Relaxed surfaces of NdCsTe2 (P63/mmc)

Miller indices refer to the conventional cell with roughly a = 4.6 Å, c = 17.8 Å. A slab's termination, or an adsorbate's site, needn't be the most stable one. Unless it was free, the lattice is the bulk crystal's, which may come from another functional.

A (0001) slab (4 Cs, 4 Nd and 8 Te atoms), relaxed in r2SCAN+rVV10:
16
Lattice="4.5524 0 0 0 7.8849 0 0 0 34.473" pbc="T T F"
Cs 0 0.046 8.447
Te 0 5.271 10.846
Te 2.276 1.296 10.897
Nd 2.276 3.96 12.601
Nd 0 7.854 12.734
Te 0 2.642 14.442
Te 2.276 6.542 14.495
Cs 2.276 3.929 17.216
Cs 0 7.871 17.257
Te 0 2.599 19.978
Te 2.276 6.585 20.031
Nd 2.276 3.912 21.739
Nd 0 0.018 21.871
Te 2.276 1.329 23.627
Te 0 5.238 23.576
Cs 2.276 3.988 26.026

A (10-10) slab (6 Cs, 6 Nd and 12 Te atoms), relaxed in r2SCAN+rVV10:
24
Lattice="4.5524 0 0 0 18.093 0 0 0 26.8933" pbc="T T F"
Cs 2.276 13.57 7.925
Te 0 10.508 7.995
Te 0 16.631 7.995
Cs 2.276 4.523 9.405
Nd 2.276 9.278 9.626
Nd 2.276 17.861 9.626
Te 0 1.806 10.756
Te 0 7.241 10.756
Te 2.276 10.878 12.203
Te 2.276 16.261 12.203
Cs 0 13.57 13.338
Nd 0 0 13.447
Nd 0 9.046 13.447
Cs 0 4.523 13.556
Te 2.276 1.832 14.69
Te 2.276 7.215 14.69
Te 0 10.852 16.137
Te 0 16.287 16.137
Nd 2.276 0.232 17.267
Nd 2.276 8.815 17.267
Cs 2.276 13.57 17.488
Te 0 1.462 18.898
Te 0 7.585 18.898
Cs 2.276 4.523 18.968

A (10-12) slab (6 Cs, 6 Nd and 12 Te atoms), relaxed in r2SCAN+rVV10 with the first 12 atoms held:
24
Lattice="4.5524 0 0 0 19.7365 0 0 0 27.444" pbc="T T F"
Te 2.276 12.325 11.804
Cs 0 9.29 11.915
Cs 2.276 19.158 11.915
Te 0 16.123 12.026
Te 0 5.729 13.23
Nd 2.276 3.568 13.722
Nd 0 13.436 13.722
Te 0 1.407 14.214
Te 0 10.75 15.418
Cs 2.276 7.715 15.529
Cs 0 17.583 15.529
Te 2.276 14.548 15.64
Cs 2.276 10.91 8.008
Te 0 13.963 8.214
Te 2.276 7.324 9.488
Nd 2.276 14.798 10.102
Nd 0 5.259 10.224
Te 2.276 3.071 10.578
Te 2.276 4.065 16.866
Nd 0 1.877 17.22
Nd 2.276 12.074 17.342
Te 2.276 19.549 17.956
Te 0 12.91 19.23
Cs 2.276 15.962 19.436

A (20-23) slab (24 Cs, 24 Nd and 48 Te atoms), relaxed in r2SCAN+rVV10 with the first 38 atoms held:
96
Lattice="9.1047 0 0 2.2762 38.0698 0 0 0 27.6221" pbc="T T F"
Te 4.552 19.711 11.867
Te 9.105 19.711 11.867
Nd 4.552 36.845 11.937
Nd 9.105 36.845 11.937
Te 2.276 15.909 12.007
Te 6.829 15.909 12.007
Te 4.552 29.126 12.18
Te 9.105 29.126 12.18
Cs 4.552 12.898 12.406
Cs 9.105 12.898 12.406
Nd 2.276 27.021 12.874
Nd 6.829 27.021 12.874
Cs 2.276 3.075 13.343
Cs 6.829 3.075 13.343
Te 4.552 24.916 13.569
Te 9.105 24.916 13.569
Te 4.552 0.064 13.741
Te 9.105 0.064 13.741
Nd 4.552 17.198 13.811
Nd 9.105 17.198 13.811
Te 4.552 34.332 13.881
Te 9.105 34.332 13.881
Te 4.552 9.479 14.053
Te 9.105 9.479 14.053
Cs 2.276 31.321 14.279
Cs 6.829 31.321 14.279
Nd 2.276 7.374 14.748
Nd 6.829 7.374 14.748
Cs 4.552 21.497 15.216
Cs 9.105 21.497 15.216
Te 4.552 5.269 15.442
Te 9.105 5.269 15.442
Te 2.276 18.486 15.615
Te 6.829 18.486 15.615
Nd 2.276 35.62 15.685
Nd 6.829 35.62 15.685
Te 4.552 14.684 15.755
Te 9.105 14.684 15.755
Te 6.829 30.001 8.161
Cs 2.276 14.232 8.332
Cs 6.829 14.232 8.332
Te 4.552 17.253 8.263
Te 9.105 17.254 8.262
Te 2.277 30.071 8.265
Nd 9.102 0.062 8.624
Nd 4.549 28.259 9.229
Nd 9.109 28.259 9.229
Cs 4.553 4.268 9.422
Cs 9.108 4.441 9.478
Te 2.259 1.426 9.85
Te 6.85 1.428 9.87
Te 2.277 26.096 9.912
Te 6.829 26.099 9.926
Cs 4.643 32.587 9.957
Cs 9.017 32.584 9.956
Te 2.275 35.577 10.048
Te 2.273 10.779 10.078
Te 6.832 10.782 10.082
Nd 2.276 18.227 10.091
Nd 6.829 18.227 10.091
Te 6.835 35.643 10.23
Nd 4.553 8.877 11.099
Nd 9.105 8.874 11.103
Cs 2.276 22.777 11.253
Cs 6.829 22.777 11.252
Te 2.289 6.654 11.46
Te 6.817 6.654 11.452
Te 2.264 27.742 16.162
Te 6.84 27.741 16.17
Cs 2.277 11.619 16.37
Cs 6.828 11.619 16.37
Nd 4.552 25.522 16.519
Nd 9.104 25.518 16.523
Te 9.098 36.822 17.393
Nd 2.276 16.168 17.531
Nd 6.829 16.168 17.531
Te 2.279 23.617 17.544
Te 6.825 23.614 17.54
Te 4.554 36.888 17.574
Cs 4.64 1.811 17.666
Cs 9.014 1.808 17.665
Te 2.276 8.299 17.71
Te 6.828 8.296 17.696
Te 2.294 32.969 17.772
Te 6.807 32.967 17.752
Cs 4.549 29.954 18.144
Cs 9.104 30.128 18.2
Nd 4.548 6.137 18.393
Nd 9.108 6.137 18.393
Nd 4.555 34.333 18.999
Cs 2.277 20.163 19.29
Cs 6.828 20.163 19.291
Te 2.276 4.324 19.357
Te 4.552 17.142 19.36
Te 9.105 17.142 19.36
Te 6.828 4.394 19.461

A (0001) slab (8 Cs, 8 Nd and 16 Te atoms), relaxed in r2SCAN+rVV10 with the first 18 atoms held:
32
Lattice="4.5524 0 0 0 7.8849 0 0 0 52.5659" pbc="T T F"
Cs 0 0 17.236
Cs 2.276 3.942 17.236
Te 0 2.628 19.975
Te 2.276 6.571 19.975
Nd 0 0 21.76
Nd 2.276 3.942 21.76
Te 2.276 1.314 23.545
Te 0 5.257 23.545
Cs 0 0 26.283
Cs 2.276 3.942 26.283
Te 2.276 1.314 29.021
Te 0 5.257 29.021
Nd 0 0 30.806
Nd 2.276 3.942 30.806
Te 0 2.628 32.591
Te 2.276 6.571 32.591
Cs 0 0 35.329
Cs 2.276 3.942 35.329
Cs 0 0.046 8.447
Te 0 5.271 10.846
Te 2.276 1.296 10.897
Nd 2.276 3.96 12.601
Nd 0 7.854 12.734
Te 0 2.642 14.442
Te 2.276 6.542 14.495
Te 0 2.599 38.071
Te 2.276 6.585 38.124
Nd 2.276 3.912 39.832
Nd 0 0.018 39.964
Te 2.276 1.329 41.72
Te 0 5.238 41.669
Cs 2.276 3.988 44.119

A (10-12) slab (10 Cs, 10 Nd and 20 Te atoms), relaxed in r2SCAN+rVV10 with the first 14 atoms held:
40
Lattice="4.5524 0 0 0 19.7365 0 0 0 34.6724" pbc="T T F"
Te 0 1.407 14.214
Te 0 10.75 15.418
Cs 2.276 7.715 15.529
Cs 0 17.583 15.529
Te 2.276 14.548 15.64
Te 2.276 4.154 16.845
Nd 0 1.993 17.336
Nd 2.276 11.861 17.336
Te 2.276 19.568 17.828
Te 2.276 9.175 19.033
Cs 0 6.14 19.143
Cs 2.276 16.008 19.143
Te 0 12.972 19.254
Te 0 2.579 20.459
Cs 2.276 10.819 7.927
Te 0 13.79 8.206
Te 2.276 7.302 9.44
Nd 2.276 14.626 10.107
Nd 0 5.305 10.282
Te 2.276 3.126 10.55
Cs 2.276 19.278 11.594
Cs 0 9.233 11.829
Te 2.276 12.182 11.893
Te 0 16.116 11.873
Te 0 5.753 13.318
Nd 2.276 3.537 13.686
Nd 0 13.452 13.736
Nd 0 10.271 20.936
Nd 2.276 0.449 20.986
Te 0 17.97 21.354
Te 0 7.606 22.799
Te 2.276 11.54 22.78
Cs 0 14.49 22.843
Cs 2.276 4.444 23.078
Te 2.276 0.859 24.122
Nd 0 18.417 24.39
Nd 2.276 9.097 24.565
Te 2.276 16.42 25.232
Te 0 9.932 26.466
Cs 2.276 12.903 26.745
